Relaxed point defects in La2Ti3O9 (C2/m)

Each is one defect in a periodic cell, named by the atoms that it adds and removes. Nearby atoms may have rearranged, and its site needn't be the most stable one. Unless it was free, the lattice is the bulk crystal's, which may come from another functional.

O in place of one La atom (La11O55Ti18, charge -5), loosely relaxed in r2SCAN:
84
Lattice="-5.4667 0 7.8039 -8.2038 8.1947 -0.0012 -8.2038 -8.1947 -0.0012" pbc="T T T"
O -8.242 -5.303 -0.001
O -5.507 -2.756 0.007
O -3.715 -0.634 0.018
O -13.743 0.018 0.014
O -1.803 0.693 0.028
O -10.776 2.705 0.031
O -8.02 5.229 0.027
La -8.211 2.741 0.068
Ti -2.735 0.005 1.467
Ti -10.969 -2.72 1.842
Ti -13.668 -0.01 1.807
Ti -5.354 2.726 1.844
Ti -8.168 -5.512 1.866
O -12.236 -4.113 1.876
Ti -5.387 -2.743 1.856
O -6.959 -1.533 1.908
Ti -10.999 2.712 1.883
Ti -8.221 5.538 1.862
O -9.583 6.848 1.941
O -6.768 -4.143 1.977
Ti -8.186 -0.01 1.955
O -6.782 1.368 2.027
O -9.428 1.462 1.995
O -9.397 -3.942 2.053
O -12.3 -1.383 2.106
O -4.039 1.338 2.101
O -12.286 1.373 2.062
O -9.509 4.072 2.073
O -15.009 -1.376 2.232
O -9.62 -1.315 2.221
O -15.042 1.331 2.22
O -6.866 4.024 2.186
O -12.254 4.103 2.28
O -9.519 -6.705 2.383
O -4.175 -1.422 2.369
O -13.45 -5.351 3.849
O -8.036 -0.027 3.828
La -10.928 -5.485 3.882
O -11.081 -2.94 3.879
La -13.636 -2.785 3.869
La -8.191 -2.7 3.909
La -16.482 -0.012 3.884
La -10.928 0.006 3.946
La -5.423 0.024 3.905
O -13.488 0.056 3.944
O -10.824 2.527 3.913
La -13.696 2.755 3.923
La -10.896 5.554 3.902
O -8.336 5.569 3.908
O -5.736 -2.75 3.967
O -19.011 -0.113 3.974
La -8.192 2.698 3.965
O -16.24 2.943 3.973
O -9.599 -1.407 5.415
O -6.764 1.426 5.47
O -12.198 4.146 5.526
O -12.26 -6.791 5.626
O -15.021 -4.098 5.604
O -12.343 6.858 5.639
O -9.52 -4.083 5.731
O -14.904 -1.489 5.665
O -15.098 1.278 5.681
O -17.769 1.409 5.65
O -9.511 4.072 5.707
O -12.25 -1.337 5.777
O -9.535 1.331 5.777
Ti -13.673 -5.527 5.946
O -12.419 -3.945 5.879
Ti -10.833 -2.711 5.944
O -17.729 -1.359 5.856
O -6.897 -1.422 5.903
Ti -13.67 -0.002 5.891
O -12.45 1.539 5.876
Ti -16.435 -2.723 5.954
Ti -19.128 0.003 5.958
Ti -16.439 2.719 5.956
Ti -10.881 2.764 5.951
O -14.793 3.885 5.957
Ti -13.699 5.544 5.964
Ti -8.213 0.009 6.383
La -13.558 -2.767 7.793
O -16.063 -2.7 7.792
O -13.714 -0.062 7.793
O -11.154 2.832 7.795

O in place of one La atom (La11O55Ti18, charge -2, atomic moments summing to 0.8 μB), loosely relaxed in r2SCAN:
84
Lattice="-5.4667 0 7.8039 -8.2038 8.1947 -0.0012 -8.2038 -8.1947 -0.0012" pbc="T T T"
O -8.337 -5.39 0.001
La -8.162 -2.828 0.013
O -10.666 -2.688 0.009
O -5.549 -2.561 0.019
O -3.115 -0.519 0.017
O -8.096 -0.11 0.014
O -13.613 -0.006 0.001
O -2.167 0.432 0.006
O -10.879 2.744 0.025
O -5.77 2.734 0.004
La -8.29 2.791 0.001
Ti -13.645 -0.016 1.817
Ti -5.397 2.735 1.837
Ti -8.173 5.531 1.845
Ti -8.165 -5.548 1.857
O -12.308 -4.075 1.9
O -6.893 -4.028 1.88
Ti -10.985 -2.75 1.862
Ti -5.398 -2.727 1.879
Ti -8.185 0.001 1.872
O -9.424 1.476 1.876
Ti -10.998 2.726 1.874
Ti -2.696 0.007 2.047
O -4.061 1.35 2.049
O -9.535 4.102 2.03
O -9.498 -4.027 2.088
O -15.014 1.369 2.101
O -6.894 4.014 2.126
O -9.518 6.87 2.09
O -14.973 -1.392 2.162
O -9.52 -1.376 2.168
O -6.851 -1.38 2.179
O -12.266 -1.331 2.214
O -12.272 1.355 2.194
O -6.787 1.363 2.192
O -12.302 4.08 2.229
O -4.097 -1.419 2.299
O -9.523 -6.782 2.363
La -10.926 -5.432 3.917
O -13.447 -5.319 3.886
O -11.057 -2.934 3.899
O -5.643 -2.871 3.927
La -13.646 -2.78 3.897
La -8.176 -2.794 3.891
La -16.346 -0.028 3.943
La -10.942 0.009 3.902
La -5.421 0.011 3.895
O -13.744 0.061 3.941
O -8.326 0.136 3.909
O -10.723 2.613 3.908
La -13.687 2.741 3.932
La -8.189 2.786 3.894
O -16.195 2.874 3.939
La -10.878 5.448 3.939
O -8.223 5.473 3.909
O -10.952 8.171 3.893
O -9.554 -1.412 5.49
O -6.789 1.398 5.47
O -12.249 -1.336 5.635
O -17.745 1.365 5.577
O -12.259 4.083 5.598
O -12.28 6.823 5.615
O -12.257 -6.807 5.677
O -15.017 -4.088 5.686
O -9.567 -4.107 5.702
O -14.914 -1.461 5.747
O -6.827 -1.352 5.668
O -17.73 -1.342 5.67
O -12.359 1.455 5.717
Ti -8.213 0.028 5.79
O -9.552 4.102 5.753
Ti -13.647 -5.534 5.943
Ti -13.642 -0.009 5.882
O -9.554 1.333 5.901
O -15.015 1.359 5.864
O -14.908 3.988 5.931
Ti -13.653 5.526 5.925
O -12.408 -3.962 5.958
Ti -16.431 -2.746 5.972
Ti -10.861 -2.71 5.96
Ti -19.11 -0.006 6.006
Ti -16.466 2.719 5.975
Ti -10.876 2.736 5.98
O -13.545 5.284 7.799

O in place of one La atom (La11O55Ti18, charge -4, atomic moments summing to 0.9 μB), loosely relaxed in r2SCAN:
84
Lattice="-5.4667 0 7.8039 -8.2038 8.1947 -0.0012 -8.2038 -8.1947 -0.0012" pbc="T T T"
O -8.262 -5.365 0.004
La -8.095 -2.796 0.009
O -5.502 -2.678 0.013
O -3.477 -0.656 0.016
O -8.243 -0.065 0.001
O -13.762 0.012 0.002
O -2.1 0.774 0.025
O -10.761 2.713 0.017
O -5.676 2.813 -0.002
O -8.021 5.241 0.014
La -8.212 2.741 0.062
Ti -2.732 0.004 1.675
Ti -10.974 -2.729 1.844
Ti -13.668 -0.013 1.807
Ti -5.374 2.724 1.849
Ti -8.172 -5.533 1.872
O -12.234 -4.129 1.924
O -6.777 -4.129 1.935
Ti -5.379 -2.736 1.867
Ti -11.002 2.716 1.873
Ti -8.204 5.535 1.855
O -9.403 -3.948 2.047
O -6.953 -1.513 1.952
Ti -8.191 -0.01 1.953
O -12.29 1.37 2.049
O -6.793 1.372 2.048
O -9.436 1.467 1.996
O -9.541 6.865 1.966
O -12.305 -1.385 2.12
O -9.517 4.086 2.071
O -15.005 -1.374 2.224
O -9.608 -1.324 2.219
O -15.055 1.317 2.205
O -4.072 1.334 2.174
O -6.865 4.02 2.154
O -9.55 -6.75 2.342
O -4.138 -1.389 2.331
O -12.257 4.111 2.254
La -10.93 -5.484 3.901
O -13.501 -5.329 3.883
O -8.065 -5.272 3.942
O -11.05 -2.924 3.901
La -13.638 -2.781 3.887
O -5.697 -2.761 3.935
La -8.175 -2.721 3.917
O -19.005 -0.115 3.917
La -16.453 -0.025 3.898
La -10.934 0.003 3.922
O -8.081 0.011 3.866
La -5.448 0.008 3.919
O -13.499 0.074 3.945
O -10.857 2.558 3.901
La -13.694 2.734 3.918
La -8.183 2.718 3.939
La -10.885 5.535 3.912
O -8.3 5.53 3.908
O -9.561 -1.383 5.45
O -6.777 1.379 5.529
O -12.203 4.148 5.546
O -12.27 -6.814 5.61
O -17.782 1.406 5.636
O -12.313 6.852 5.623
O -15.015 -4.099 5.651
O -9.514 -4.076 5.736
O -14.901 -1.484 5.671
O -15.09 1.291 5.69
O -9.569 1.32 5.724
O -9.513 4.068 5.705
O -17.727 -1.36 5.817
O -6.844 -1.387 5.832
O -12.24 -1.328 5.762
Ti -13.667 -5.532 5.949
O -12.395 -3.963 5.913
Ti -13.665 -0.006 5.893
O -12.459 1.548 5.884
O -14.816 3.909 5.922
Ti -16.427 -2.729 5.961
Ti -10.827 -2.707 5.954
Ti -19.125 -0.004 5.967
Ti -16.444 2.713 5.957
Ti -10.88 2.757 5.956
Ti -13.666 5.534 5.958
Ti -8.205 0.01 6.179
O -16.076 -2.686 7.801

O in place of one Ti atom (La12O55Ti17, charge +2), loosely relaxed in r2SCAN:
84
Lattice="-5.4667 0 7.8039 -8.2038 8.1947 -0.0012 -8.2038 -8.1947 -0.0012" pbc="T T T"
O -8.381 -5.239 0.006
O -5.694 -2.83 0
O -8.137 0.038 0.039
O -5.683 2.826 0.033
O -8.348 5.285 0.01
O -13.385 -0.825 0.111
La -16.256 -0.024 0.092
O -12.673 -0.186 0.992
Ti -10.925 2.967 1.719
Ti -10.95 -2.871 1.849
Ti -5.429 -2.665 1.836
O -15.177 -1.349 1.826
Ti -2.767 0.023 1.775
O -15.16 1.382 1.846
Ti -8.155 -5.474 1.876
O -9.529 -1.444 1.913
Ti -8.294 0.038 1.886
O -9.427 1.583 1.864
Ti -5.423 2.69 1.904
Ti -8.174 5.458 1.899
O -4.117 -1.332 2.02
O -12.214 -0.984 1.952
O -4.065 1.419 1.977
O -6.957 -3.985 2.143
O -6.887 -1.382 2.091
O -6.82 1.368 2.127
O -12.375 4.092 2.107
O -9.578 -6.871 2.176
O -12.431 -3.989 2.17
O -6.972 3.989 2.174
O -9.578 6.899 2.18
O -9.667 -4.089 2.257
O -9.66 4.174 2.308
O -11.911 1.642 2.828
O -11.08 2.479 3.742
O -11.12 -2.463 3.805
La -16.282 0.004 3.817
La -5.552 -0.014 3.83
O -13.504 -5.645 3.939
La -10.977 -5.483 3.864
La -13.732 -2.669 3.89
La -8.201 -2.689 3.934
O -16.26 -2.535 3.916
O -8.359 0.016 3.89
O -16.303 2.613 3.905
La -8.186 2.675 3.937
La -13.786 2.769 3.873
La -11.005 5.534 3.882
O -13.565 5.559 3.908
O -13.816 -0.121 4.024
O -2.998 0.048 3.986
La -10.944 -0.094 4.157
O -9.659 4.056 5.413
O -9.639 -4.107 5.478
O -15.054 -4.12 5.588
O -17.811 -1.395 5.625
O -6.822 -1.331 5.643
O -15.055 4.11 5.615
O -12.386 -4.043 5.673
O -6.791 1.308 5.675
O -17.789 1.351 5.683
O -12.384 4.014 5.68
O -9.559 -1.407 5.778
Ti -19.133 0.025 5.796
O -12.341 1.412 5.773
O -9.585 1.366 5.765
Ti -13.696 -5.455 5.938
Ti -16.487 -2.757 5.937
O -12.352 -1.42 5.85
Ti -13.722 -0.012 5.898
O -14.98 1.459 5.857
Ti -16.496 2.744 5.867
Ti -13.691 5.453 5.917
Ti -10.914 -2.759 5.989
O -14.991 -1.487 5.985
Ti -8.226 -0.012 5.986
O -12.362 6.88 6.007
Ti -10.9 2.719 6.063
O -12.298 -6.885 6.184
La -13.668 2.646 7.738
O -16.236 2.937 7.727
O -16.307 -2.915 7.783
La -13.687 -2.639 7.8
O -7.846 -0.004 7.796

O in place of one Ti atom (La12O55Ti17, charge -2), loosely relaxed in r2SCAN:
84
Lattice="-5.4667 0 7.8039 -8.2038 8.1947 -0.0012 -8.2038 -8.1947 -0.0012" pbc="T T T"
O -8.176 -5.484 0.02
La -8.252 -2.761 0.01
O -10.73 -2.537 0.011
La -16.392 -0.025 0.036
O -2.549 -0.023 0.022
O -8.292 5.556 0.011
O -8.531 -0.204 0.315
Ti -5.41 -2.737 1.827
Ti -13.579 -0.028 1.833
Ti -5.473 2.643 1.811
Ti -10.959 2.753 1.83
Ti -8.207 5.433 1.849
Ti -8.207 -5.482 1.923
O -9.415 -3.884 1.886
Ti -10.998 -2.767 1.858
Ti -2.777 -0.012 1.877
O -12.232 1.402 1.882
O -12.293 -4.133 1.992
O -15.001 -1.379 2.017
O -4.123 -1.34 2.002
O -15.236 1.259 1.987
O -6.854 1.335 1.98
O -12.284 4.145 2.037
O -9.662 -6.741 2.115
O -6.786 -4.119 2.108
Ti -8.285 -0.108 2.08
O -9.476 1.521 2.147
O -6.917 4.047 2.084
O -9.426 6.993 2.082
O -6.975 -1.498 2.208
O -12.299 -1.383 2.186
O -4.134 1.363 2.193
O -9.575 4.227 2.322
O -9.669 -1.332 2.478
La -13.678 -2.889 3.733
O -13.664 0.304 3.664
La -10.923 -5.538 3.885
O -8.343 -5.314 3.883
O -10.957 -3.079 3.933
La -5.466 -0.042 3.93
La -11.056 0.152 3.923
La -13.629 2.711 3.887
O -11.03 2.705 3.869
La -8.209 2.724 3.901
O -5.58 2.796 3.909
La -10.976 5.512 3.882
O -13.535 5.569 3.892
O -11.021 8.056 3.909
La -8.239 -2.803 3.978
O -16.204 -2.568 4.02
La -16.187 -0.015 4.004
O -8.065 0.224 4.023
O -12.322 -1.416 5.239
O -14.637 -1.476 5.546
O -12.233 -6.717 5.6
O -9.664 -1.321 5.591
O -17.75 1.365 5.629
O -15.064 1.494 5.629
O -14.987 4.085 5.595
O -9.592 4.159 5.578
O -6.918 -1.415 5.678
O -17.736 -1.334 5.735
O -9.517 1.444 5.733
O -12.283 1.52 5.727
O -12.28 4.185 5.703
Ti -13.677 -5.497 5.937
O -15.117 -4.155 5.856
O -9.582 -4.085 5.894
O -12.493 -3.926 5.893
Ti -19.075 0.007 5.95
O -6.631 1.193 5.904
Ti -13.68 5.418 5.915
O -12.484 7.027 5.872
Ti -16.513 -2.823 5.958
Ti -10.877 -2.832 5.95
Ti -8.288 -0.05 5.974
Ti -16.421 2.679 5.982
Ti -10.911 2.716 5.962
O -13.378 -0.927 6.077
La -13.656 1.979 7.586
O -11.239 -2.544 7.781
O -19.367 0.127 7.753
O -11.158 2.745 7.793
O -16.013 2.789 7.798

O in place of one Ti atom (La12O55Ti17, charge -4), loosely relaxed in r2SCAN:
84
Lattice="-5.4667 0 7.8039 -8.2038 8.1947 -0.0012 -8.2038 -8.1947 -0.0012" pbc="T T T"
O -10.732 -2.481 -0.001
O -7.578 -0.001 0
O -10.72 2.488 -0.002
La -0.129 0.004 0.059
O -9.043 0.012 0.184
O -9.275 -3.844 1.681
O -9.275 3.841 1.695
Ti -8.225 -5.409 1.831
Ti -5.434 -2.798 1.818
Ti -5.438 2.801 1.82
Ti -8.227 5.413 1.83
O -9.562 -6.823 1.882
Ti -10.925 -2.71 1.876
Ti -13.656 0.006 1.919
Ti -2.835 -0.001 1.893
Ti -10.918 2.708 1.872
O -9.59 6.796 1.899
O -12.179 -4.198 1.994
O -7.028 -1.528 2.031
Ti -8.231 0.003 2.017
O -7.041 1.544 2.006
O -12.183 4.196 1.98
O -6.702 -4.201 2.093
O -12.324 -1.435 2.121
O -15.141 -1.302 2.135
O -12.32 1.429 2.125
O -6.69 4.216 2.063
O -4.181 -1.333 2.181
O -15.114 1.327 2.152
O -4.177 1.336 2.183
O -9.639 -1.334 2.396
O -9.651 1.334 2.408
O -8.445 -5.295 3.804
O -10.79 -3.088 3.825
O -18.955 0.009 3.807
O -13.649 -0.014 3.771
O -10.812 3.097 3.827
O -8.412 5.289 3.805
La -10.971 -5.523 3.92
La -8.225 -2.778 3.892
O -5.54 -2.76 3.886
La -13.708 -2.692 3.853
O -7.936 0.017 3.929
La -5.493 -0.002 3.913
La -13.688 2.7 3.854
La -8.223 2.771 3.89
O -5.566 2.753 3.883
La -10.964 5.527 3.917
La -16.252 0.006 4.047
La -11.159 -0.004 4.064
O -12.329 -6.908 5.545
O -12.284 -1.631 5.522
O -15.093 -1.542 5.502
O -9.584 -1.353 5.55
O -9.579 1.358 5.545
O -15.089 1.553 5.492
O -12.276 1.621 5.52
O -12.323 6.901 5.543
O -12.244 -4.19 5.726
O -17.814 -1.371 5.694
O -17.814 1.372 5.71
O -14.927 -4.035 5.846
O -9.457 -4.041 5.833
O -6.777 -1.307 5.826
O -6.777 1.314 5.849
O -14.938 4.047 5.827
O -9.46 4.046 5.821
O -12.254 4.177 5.756
Ti -13.677 -5.446 5.911
Ti -10.865 -2.79 5.935
Ti -8.28 -0.003 5.949
Ti -10.858 2.783 5.936
Ti -13.674 5.443 5.907
Ti -16.501 -2.684 6.004
Ti -19.143 0 5.979
Ti -16.499 2.688 6.004
La -13.687 -2.322 7.501
La -13.67 2.331 7.493
O -13.489 -5.664 7.756
O -11.171 -2.669 7.773
O -19.466 -0.002 7.772
O -8.171 -0.003 7.782
O -11.149 2.654 7.772
O -13.511 5.679 7.755

O in place of one Ti atom (La12O55Ti17, charge -6), loosely relaxed in r2SCAN:
84
Lattice="-5.4667 0 7.8039 -8.2038 8.1947 -0.0012 -8.2038 -8.1947 -0.0012" pbc="T T T"
La -0.132 0.004 0.017
O -10.74 -2.395 0.079
O -10.735 2.391 0.072
O -9.075 0.001 0.461
O -9.417 -3.942 1.69
O -9.399 3.923 1.688
Ti -8.283 -5.38 1.768
Ti -5.525 -2.733 1.768
Ti -2.865 -0.002 1.837
Ti -5.546 2.722 1.768
Ti -8.287 5.382 1.77
O -9.601 -6.822 1.892
Ti -10.975 -2.76 1.92
Ti -13.629 0 1.931
Ti -10.966 2.749 1.913
O -9.612 6.813 1.903
O -12.266 -4.16 2.042
O -6.802 -4.132 2.012
O -7.046 -1.445 1.996
O -7.044 1.464 1.966
O -6.791 4.149 1.996
O -12.268 4.164 2.013
O -15.156 -1.306 2.106
O -15.15 1.312 2.117
O -12.359 -1.451 2.187
O -4.213 -1.326 2.158
Ti -8.567 -0.01 2.183
O -4.207 1.332 2.156
O -12.366 1.454 2.186
O -9.725 -1.389 2.642
O -9.739 1.384 2.631
La -13.884 -2.735 3.742
La -13.881 2.737 3.741
La -10.98 -5.621 3.83
O -8.362 -5.305 3.806
O -18.952 -0.002 3.789
O -13.74 -0.006 3.792
O -8.358 5.308 3.798
La -10.987 5.622 3.839
O -10.62 -3.315 3.88
La -8.217 -2.8 3.934
O -5.555 -2.802 3.89
La -5.568 0.004 3.897
La -8.232 2.789 3.929
O -5.594 2.782 3.893
O -10.637 3.318 3.872
La -16.32 -0.001 3.973
O -7.93 0.055 4.038
La -11.432 0.002 4.535
O -12.315 -2.033 5.3
O -12.317 2.038 5.303
O -12.367 -6.955 5.495
O -15.138 -1.449 5.497
O -15.137 1.447 5.494
O -12.386 6.974 5.515
O -9.634 -1.359 5.602
O -9.633 1.37 5.616
O -17.85 -1.406 5.71
O -17.847 1.407 5.709
O -11.948 -4.511 5.84
O -6.815 -1.38 5.82
Ti -13.658 -5.431 5.92
O -14.725 -3.914 5.88
Ti -10.816 -3.039 5.889
Ti -8.387 -0.001 5.931
O -6.775 1.35 5.889
Ti -10.817 3.04 5.895
O -14.718 3.905 5.879
O -9.185 3.963 5.944
O -11.946 4.521 5.854
Ti -13.66 5.43 5.916
O -9.178 -3.953 5.96
Ti -19.177 0.004 5.969
Ti -16.446 -2.615 6.091
Ti -16.448 2.616 6.082
O -12.37 0.002 6.818
La -13.494 -1.846 7.375
La -13.501 1.849 7.375
O -11.123 -2.676 7.741
O -11.116 2.683 7.739
O -13.476 -5.74 7.76
O -19.438 0.007 7.775
O -8.157 -0.012 7.79
O -13.516 5.757 7.754

O in place of one Ti atom (La12O55Ti17, charge +1, atomic moments summing to 0.9 μB), loosely relaxed in r2SCAN:
84
Lattice="-5.4667 0 7.8039 -8.2038 8.1947 -0.0012 -8.2038 -8.1947 -0.0012" pbc="T T T"
O -8.362 -5.239 0.006
O -5.73 -2.817 -0.001
O -8.119 0.037 0.043
O -5.669 2.784 0.032
O -8.374 5.357 0.015
O -13.39 -0.716 0.088
La -16.153 -0.036 0.134
O -12.57 -0.179 0.983
Ti -10.939 2.953 1.721
Ti -10.968 -2.846 1.821
Ti -5.442 -2.657 1.836
Ti -2.752 0.01 1.77
Ti -8.166 -5.469 1.872
O -9.47 -1.489 1.877
O -15.243 -1.34 1.929
Ti -8.281 0.025 1.888
O -15.139 1.413 1.858
O -9.437 1.562 1.873
Ti -5.414 2.68 1.905
Ti -8.187 5.458 1.927
O -4.123 -1.333 2.018
O -12.219 -1.085 1.971
O -4.053 1.423 1.956
O -6.856 -1.367 2.138
O -6.826 1.364 2.141
O -6.988 3.964 2.101
O -12.392 4.079 2.07
O -9.558 -6.892 2.157
O -9.687 -4.104 2.241
O -12.436 -3.989 2.186
O -6.98 -3.972 2.154
O -9.675 4.153 2.296
O -9.634 6.871 2.269
O -11.926 1.647 2.852
O -11.074 -2.462 3.817
La -16.307 -0.008 3.822
La -5.529 -0.015 3.837
O -11.098 2.501 3.756
La -10.972 -5.473 3.857
O -16.23 -2.657 3.923
La -8.227 -2.674 3.917
La -13.729 -2.617 3.86
O -8.405 0.001 3.884
O -5.31 2.548 3.931
O -16.317 2.595 3.911
La -8.177 2.697 3.937
La -13.807 2.784 3.869
O -13.531 5.521 3.909
La -11.014 5.528 3.879
O -13.852 -0.082 4.041
O -3.002 0.1 3.986
La -10.944 -0.09 4.132
O -9.678 4.05 5.428
O -9.639 -4.104 5.493
O -17.795 -1.391 5.525
O -15.022 -4.103 5.632
O -12.361 -4.065 5.644
O -6.825 -1.322 5.594
O -6.808 1.327 5.646
O -15.086 4.143 5.601
O -17.777 1.353 5.713
O -12.432 3.975 5.747
O -12.39 -1.445 5.818
O -9.574 -1.394 5.807
Ti -19.1 0.023 5.807
O -12.319 1.379 5.766
O -9.571 1.37 5.767
Ti -13.68 -5.452 5.934
Ti -16.498 -2.739 5.902
Ti -13.726 0.013 5.893
O -14.951 1.508 5.886
Ti -16.487 2.765 5.874
Ti -13.696 5.459 5.923
Ti -10.917 -2.753 5.986
O -15.035 -1.445 5.98
Ti -8.207 -0.008 5.988
O -12.347 6.866 5.977
Ti -10.899 2.695 6.061
O -12.303 -6.899 6.184
O -16.226 2.95 7.731
O -16.33 -2.922 7.771
La -13.723 -2.647 7.764
O -7.794 -0.049 7.793
La -13.654 2.662 7.762

O in place of one Ti atom (La12O55Ti17, charge -1, atomic moments summing to 0.9 μB), loosely relaxed in r2SCAN:
84
Lattice="-5.4667 0 7.8039 -8.2038 8.1947 -0.0012 -8.2038 -8.1947 -0.0012" pbc="T T T"
O -8.195 -5.487 0.022
O -10.713 -2.525 0.006
O -2.532 -0.003 0.022
O -10.558 2.773 0
O -8.311 5.516 0.004
La -8.191 8.152 0.013
La -8.239 -2.842 0.064
O -8.464 -0.213 0.292
Ti -11.001 -2.754 1.84
Ti -5.409 -2.742 1.82
Ti -13.576 -0.024 1.826
Ti -5.455 2.658 1.802
Ti -10.957 2.755 1.83
Ti -8.206 5.428 1.831
Ti -8.202 -5.495 1.931
O -9.456 -3.93 1.912
O -15.042 -1.353 1.947
Ti -2.791 -0.023 1.867
O -12.25 1.403 1.933
O -12.305 -4.122 1.99
O -4.124 -1.347 2.01
O -15.19 1.293 2.008
O -6.854 1.351 2.003
O -12.283 4.136 2.043
O -6.821 -4.087 2.068
Ti -8.248 -0.117 2.061
O -9.486 1.488 2.136
O -6.921 4.04 2.076
O -9.464 6.945 2.091
O -9.617 -6.793 2.158
O -6.951 -1.491 2.212
O -12.295 -1.383 2.167
O -4.123 1.371 2.184
O -9.565 4.196 2.33
O -9.652 -1.359 2.444
La -13.689 -2.862 3.713
O -13.713 0.195 3.675
La -10.927 -5.523 3.866
O -13.761 -5.368 3.911
O -8.323 -5.306 3.891
La -16.256 -0.01 3.949
La -5.469 -0.044 3.926
La -10.998 0.155 3.869
La -13.647 2.661 3.882
O -11.028 2.69 3.873
La -8.188 2.697 3.894
La -10.99 5.495 3.879
O -13.552 5.556 3.899
O -11.033 8.053 3.917
O -10.985 -3.034 3.962
La -8.21 -2.804 3.98
O -8.106 0.184 4.015
O -16.167 -2.512 4.05
O -12.357 -1.333 5.299
O -12.242 -6.698 5.616
O -9.665 -1.333 5.601
O -17.757 1.362 5.607
O -15.065 1.47 5.641
O -14.975 4.062 5.63
O -9.594 4.131 5.566
O -14.536 -1.407 5.653
O -6.902 -1.39 5.703
O -17.743 -1.334 5.744
O -9.524 1.428 5.73
O -12.305 1.503 5.716
O -12.274 4.174 5.716
Ti -13.672 -5.488 5.922
O -15.082 -4.069 5.861
O -9.581 -4.106 5.912
O -12.503 -3.875 5.896
Ti -19.076 0.003 5.948
O -6.668 1.249 5.864
Ti -10.923 2.684 5.946
Ti -13.678 5.401 5.902
O -12.485 7.025 5.873
Ti -10.839 -2.852 5.959
Ti -16.555 -2.84 5.958
O -13.373 -0.779 6.015
Ti -8.294 -0.053 5.972
Ti -16.41 2.65 5.975
La -13.661 2.034 7.605
O -11.243 -2.522 7.789
O -19.375 0.146 7.754
O -11.168 2.733 7.79

O in place of one Ti atom (La12O55Ti17, charge -5, atomic moments summing to 0.8 μB), loosely relaxed in r2SCAN:
84
Lattice="-5.4667 0 7.8039 -8.2038 8.1947 -0.0012 -8.2038 -8.1947 -0.0012" pbc="T T T"
La -0.145 0.016 0.027
O -10.693 2.397 0.048
O -10.75 -2.415 0.064
O -8.965 -0.057 0.392
O -9.361 -3.871 1.705
O -9.388 3.937 1.711
Ti -8.277 -5.38 1.788
Ti -5.502 -2.741 1.795
Ti -2.867 0.017 1.848
Ti -5.55 2.727 1.76
Ti -8.267 5.399 1.785
O -9.624 -6.778 1.898
Ti -10.988 -2.765 1.91
Ti -13.651 -0.005 1.94
O -7.051 1.466 1.911
Ti -10.962 2.758 1.888
O -9.582 6.849 1.916
O -12.255 -4.172 2.017
O -6.783 -4.143 2.028
O -7.044 -1.467 1.993
O -12.249 4.17 2.003
O -6.773 4.162 2.021
O -15.13 -1.319 2.13
Ti -8.501 -0.011 2.149
O -15.165 1.316 2.129
O -12.343 -1.437 2.194
O -4.2 -1.325 2.168
O -4.215 1.339 2.166
O -12.347 1.448 2.176
O -9.714 -1.354 2.609
O -9.713 1.376 2.562
O -8.382 -5.275 3.822
La -13.842 -2.718 3.804
O -18.972 0.008 3.797
O -13.704 0.002 3.795
La -13.842 2.721 3.765
O -8.367 5.312 3.818
La -10.984 5.606 3.843
La -10.993 -5.588 3.855
O -10.715 -3.229 3.882
La -8.225 -2.787 3.924
O -5.556 -2.802 3.894
La -5.555 0.009 3.899
La -8.232 2.797 3.909
O -5.628 2.753 3.89
O -10.684 3.26 3.863
La -16.307 -0.019 3.989
O -7.918 0.07 4.018
La -11.31 0.024 4.301
O -12.314 1.918 5.346
O -12.329 -1.834 5.428
O -12.35 -6.915 5.51
O -15.132 -1.466 5.535
O -15.138 1.452 5.49
O -12.398 6.986 5.534
O -9.624 -1.358 5.557
O -9.623 1.364 5.578
O -17.862 -1.402 5.705
O -17.842 1.41 5.709
O -12.058 -4.375 5.775
O -6.83 -1.393 5.815
O -11.987 4.471 5.815
Ti -13.671 -5.434 5.917
O -9.246 -3.959 5.944
O -14.77 -3.929 5.893
Ti -10.82 -2.95 5.923
Ti -8.373 0.005 5.933
O -6.768 1.32 5.909
Ti -10.837 3 5.89
O -14.733 3.903 5.894
O -9.232 3.959 5.924
Ti -13.673 5.43 5.926
Ti -19.178 0.01 5.979
Ti -16.475 -2.626 6.066
Ti -16.459 2.633 6.059
O -12.189 -0.211 6.883
La -13.561 1.859 7.347
La -13.59 -2.075 7.491
O -11.166 2.656 7.728
O -13.483 -5.696 7.767
O -11.135 -2.729 7.766
O -19.454 0.015 7.782
O -8.168 -0.013 7.79
O -13.511 5.76 7.763
